Relaxed surfaces of NaTbS2 (Fd-3m)

Miller indices refer to the conventional cell with roughly a = 11.3 Å. A slab's termination, or an adsorbate's site, needn't be the most stable one. Unless it was free, the lattice is the bulk crystal's, which may come from another functional.

A (100) slab (8 Na, 16 S and 8 Tb atoms), relaxed in r2SCAN:
32
Lattice="8.0141 0 0 0 8.0141 0 0 0 24.0299" pbc="T T F"
S 6.011 1.844 7.659
S 6.011 6.17 7.659
S 2.004 1.864 7.829
Na 4.099 4.007 7.758
Na 7.922 4.007 7.758
S 2.004 6.15 7.829
Tb 4.068 0 7.935
Tb 7.953 0 7.935
Na 6.011 2.032 10.543
Na 6.011 5.982 10.543
S 0.103 0 10.575
S 3.904 0 10.575
Tb 2.004 2.031 10.575
Tb 2.004 5.983 10.575
S 0.101 4.007 10.681
S 3.906 4.007 10.681
S 2.004 2.104 13.349
S 2.004 5.91 13.349
Na 0.028 0 13.487
Na 3.979 0 13.487
S 6.011 2.107 13.455
Tb 0.027 4.007 13.455
Tb 3.98 4.007 13.455
S 6.011 5.907 13.455
Tb 6.011 1.943 16.095
Tb 6.011 6.072 16.095
S 4.146 4.007 16.201
S 7.875 4.007 16.201
Na 2.004 1.911 16.272
Na 2.004 6.103 16.272
S 4.167 0 16.37
S 7.854 0 16.37
